Relaxed structures: Fm-3m LaN(100) on Pm-3m SrTiO3(100)

5 cells of LaN(100) on 5 of SrTiO3(100), with [03-1] along [012]; the film is strained by +4.3% and +4.3% in the plane and −2.2% along its normal. The learned potential PET-MAD placed the film on the substrate, for up to three pairs of terminations. DFT then relaxed up to 6 Å on each side of the interface, with the rest of the substrate held and the rest of the film rigid, and the same atoms of each slab alone.

The interface (45 La, 45 N, 75 O, 25 Sr and 25 Ti atoms), relaxed in r2SCAN+rVV10:
215
Lattice="3.902 7.804 0 -7.804 3.902 0 0 0 53.76" pbc="T T F"
O -1.954 1.948 6.898
O -5.856 5.85 6.898
O -1.954 5.85 6.898
O 1.948 5.85 6.898
O -1.954 9.752 6.898
Sr -7.8 3.904 7.106
Sr -3.898 3.904 7.106
Sr 0.004 3.904 7.106
Sr -3.898 7.806 7.106
Sr 0.004 7.806 7.106
O -0.001 1.949 8.844
Ti -1.95 1.952 8.798
O -5.854 3.9 8.843
O -1.952 3.9 8.843
O 1.95 3.9 8.843
Ti -5.852 5.854 8.798
O -3.903 5.851 8.844
Ti -1.95 5.854 8.798
O -0.001 5.851 8.844
Ti 1.952 5.854 8.798
O -1.952 7.802 8.843
O 1.95 7.802 8.843
O -3.903 9.753 8.844
Ti -1.95 9.756 8.798
O -0.001 9.753 8.844
O -1.952 1.949 10.809
O -5.854 5.851 10.809
O -1.952 5.851 10.809
O 1.95 5.851 10.809
O -1.952 9.753 10.809
Sr -7.802 3.903 10.852
Sr -3.9 3.903 10.852
Sr 0.002 3.903 10.852
Sr -3.9 7.805 10.852
Sr 0.002 7.805 10.852
O -3.902 1.951 12.744
Ti -1.951 1.951 12.744
O 0 1.951 12.744
O -5.853 3.902 12.744
O -1.951 3.902 12.744
O 1.951 3.902 12.744
Ti -5.853 5.853 12.744
O -3.902 5.853 12.744
Ti -1.951 5.853 12.744
O 0 5.853 12.744
Ti 1.951 5.853 12.744
O -1.951 7.804 12.744
O 1.951 7.804 12.744
O -3.902 9.755 12.744
Ti -1.951 9.755 12.744
Sr 0 0 14.695
O -1.951 1.951 14.695
Sr -3.902 3.902 14.695
Sr 0 3.902 14.695
O -5.853 5.853 14.695
O -1.951 5.853 14.695
O 1.951 5.853 14.695
Sr -3.902 7.804 14.695
Sr 0 7.804 14.695
O -1.951 9.755 14.695
O -3.902 1.951 16.646
Ti -1.951 1.951 16.646
O 0 1.951 16.646
O -5.853 3.902 16.646
O -1.951 3.902 16.646
O 1.951 3.902 16.646
Ti -5.853 5.853 16.646
O -3.902 5.853 16.646
Ti -1.951 5.853 16.646
O 0 5.853 16.646
Ti 1.951 5.853 16.646
O -1.951 7.804 16.646
O 1.951 7.804 16.646
O -3.902 9.755 16.646
Ti -1.951 9.755 16.646
Sr 0 0 18.597
O -1.951 1.951 18.597
Sr -3.902 3.902 18.597
Sr 0 3.902 18.597
O -5.853 5.853 18.597
O -1.951 5.853 18.597
O 1.951 5.853 18.597
Sr -3.902 7.804 18.597
Sr 0 7.804 18.597
O -1.951 9.755 18.597
O -1.95 3.902 20.518
Ti -5.854 5.853 20.513
O -3.901 9.755 20.518
O 0.015 1.948 20.56
O -3.9 1.952 20.561
Ti -1.952 1.954 20.571
O -5.849 3.916 20.56
Ti -1.95 5.849 20.572
O -3.916 5.856 20.56
O 0 5.852 20.56
Ti 1.954 5.854 20.573
O -5.855 7.789 20.56
O -1.951 7.805 20.56
O 1.953 7.804 20.561
Ti -1.955 9.753 20.571
Sr -3.876 3.879 22.426
Sr -0.025 3.926 22.429
Sr -3.88 7.828 22.427
Sr 0.001 7.801 22.43
Sr 3.879 7.777 22.428
O -1.929 1.995 22.481
O -1.969 5.811 22.479
O 1.995 5.833 22.48
O -1.994 9.776 22.481
O -5.854 5.852 22.563
O 0.036 5.853 24.415
O -1.946 7.769 24.411
O 1.94 7.838 24.413
O -0.033 9.759 24.413
O -1.95 3.903 24.483
Ti -5.853 5.852 24.455
O -3.901 9.757 24.483
Ti -2.021 1.928 24.576
O -0.003 1.948 24.574
O -5.848 3.899 24.575
O 1.952 3.904 24.574
O -3.898 5.856 24.572
Ti -1.873 5.87 24.582
Ti 1.934 5.925 24.584
Ti -1.929 9.679 24.573
La -0.089 3.642 26.304
La -7.539 3.803 26.306
La -3.811 4.142 26.286
La -4.145 7.885 26.292
La 0.003 7.804 26.377
N -2.158 2.03 26.493
N -1.748 5.787 26.495
N 2.027 6.06 26.496
N -2.021 9.551 26.492
N -5.853 5.853 26.579
N 0.007 7.806 29.048
La -3.091 2.562 29.071
N -0.621 2.888 29.118
N -3.277 4.925 29.128
La -0.806 5.249 29.07
La -5.841 5.857 29.086
La 2.561 6.997 29.071
N -4.916 8.425 29.123
La -2.555 8.614 29.069
N -2.88 11.083 29.118
La -0.776 2.344 31.59
N -3.507 2.734 31.59
La -6.239 3.124 31.59
N -0.386 5.075 31.59
La -3.117 5.465 31.59
N -5.848 5.856 31.59
N 2.736 7.416 31.59
La 0.005 7.807 31.59
N -2.727 8.197 31.59
La -5.458 8.587 31.59
N -0.776 2.344 34.176
La -3.507 2.734 34.176
N -6.239 3.124 34.176
La -0.386 5.075 34.176
N -3.117 5.465 34.176
La -5.848 5.856 34.176
La 2.736 7.416 34.176
N 0.005 7.807 34.176
La -2.727 8.197 34.176
N -5.458 8.587 34.176
La -0.776 2.344 36.762
N -3.507 2.734 36.762
La -6.239 3.124 36.762
N -0.386 5.075 36.762
La -3.117 5.465 36.762
N -5.848 5.856 36.762
N 2.736 7.416 36.762
La 0.005 7.807 36.762
N -2.727 8.197 36.762
La -5.458 8.587 36.762
N -0.776 2.344 39.348
La -3.507 2.734 39.348
N -6.239 3.124 39.348
La -0.386 5.075 39.348
N -3.117 5.465 39.348
La -5.848 5.856 39.348
La 2.736 7.416 39.348
N 0.005 7.807 39.348
La -2.727 8.197 39.348
N -5.458 8.587 39.348
La -0.776 2.344 41.934
N -3.507 2.734 41.934
La -6.239 3.124 41.934
N -0.386 5.075 41.934
La -3.117 5.465 41.934
N -5.848 5.856 41.934
N 2.736 7.416 41.934
La 0.005 7.807 41.934
N -2.727 8.197 41.934
La -5.458 8.587 41.934
La -3.502 2.734 44.475
La -0.38 5.075 44.475
La -5.843 5.855 44.475
La 2.741 7.416 44.475
La -2.721 8.197 44.475
N -0.784 2.344 44.555
N -6.247 3.124 44.555
N 2.338 4.685 44.555
N -3.125 5.465 44.555
N -0.003 7.806 44.555
N -3.504 2.718 46.846
N -0.382 5.059 46.846
N -5.845 5.84 46.846
N 2.739 7.4 46.846
N -2.724 8.181 46.846
La -0.776 2.342 46.918
La -6.239 3.122 46.918
La -3.117 5.463 46.918
La 0.004 7.804 46.918
La -5.458 8.585 46.918

The strained slab of Fm-3m LaN(100) alone (45 La and 45 N atoms), relaxed in r2SCAN+rVV10:
90
Lattice="3.902 7.804 0 -7.804 3.902 0 0 0 33.6" pbc="T T F"
La -0.705 2.257 6.58
La -3.047 5.379 6.58
La 0.075 7.72 6.58
La -5.388 8.5 6.58
La -2.266 10.841 6.58
N -3.735 3.038 6.706
N -0.613 5.379 6.706
N -6.076 6.16 6.706
N 2.508 7.72 6.706
N -2.954 8.501 6.706
N -0.81 2.395 9
La -3.451 2.664 9.049
N -6.273 3.176 9
N 2.311 4.737 9
La -0.329 5.006 9.05
N -3.151 5.517 9
La -5.792 5.785 9.05
La 2.792 7.346 9.05
N -0.029 7.858 9
La -2.671 8.127 9.049
La -0.77 2.341 11.628
N -3.501 2.731 11.628
La -6.232 3.122 11.628
N -0.38 5.072 11.628
La -3.111 5.463 11.628
N -5.842 5.853 11.628
N 2.742 7.414 11.628
La 0.011 7.804 11.628
N -2.721 8.194 11.628
La -5.452 8.584 11.628
N -0.77 2.341 14.213
La -3.501 2.731 14.213
N -6.232 3.122 14.213
La -0.38 5.072 14.213
N -3.111 5.463 14.213
La -5.842 5.853 14.213
La 2.742 7.414 14.213
N 0.011 7.804 14.213
La -2.721 8.194 14.213
N -5.452 8.584 14.213
La -0.77 2.341 16.799
N -3.501 2.731 16.799
La -6.232 3.122 16.799
N -0.38 5.072 16.799
La -3.111 5.463 16.799
N -5.842 5.853 16.799
N 2.742 7.414 16.799
La 0.011 7.804 16.799
N -2.721 8.194 16.799
La -5.452 8.584 16.799
N -0.77 2.341 19.385
La -3.501 2.731 19.385
N -6.232 3.122 19.385
La -0.38 5.072 19.385
N -3.111 5.463 19.385
La -5.842 5.853 19.385
La 2.742 7.414 19.385
N 0.011 7.804 19.385
La -2.721 8.194 19.385
N -5.452 8.584 19.385
La -0.77 2.341 21.971
N -3.501 2.731 21.971
La -6.232 3.122 21.971
N -0.38 5.072 21.971
La -3.111 5.463 21.971
N -5.842 5.853 21.971
N 2.742 7.414 21.971
La 0.011 7.804 21.971
N -2.721 8.194 21.971
La -5.452 8.584 21.971
La -3.496 2.731 24.512
La -0.374 5.072 24.512
La -5.837 5.853 24.512
La 2.748 7.413 24.512
La -2.715 8.194 24.512
N -0.778 2.341 24.593
N -6.24 3.121 24.593
N -3.119 5.462 24.593
N 0.003 7.804 24.593
N -5.46 8.584 24.593
N -3.498 2.715 26.884
N -0.376 5.056 26.884
N -5.839 5.837 26.884
N 2.745 7.398 26.884
N -2.717 8.178 26.884
La -0.77 2.339 26.956
La -6.233 3.119 26.956
La -3.111 5.46 26.956
La 0.01 7.801 26.956
La -5.452 8.582 26.956
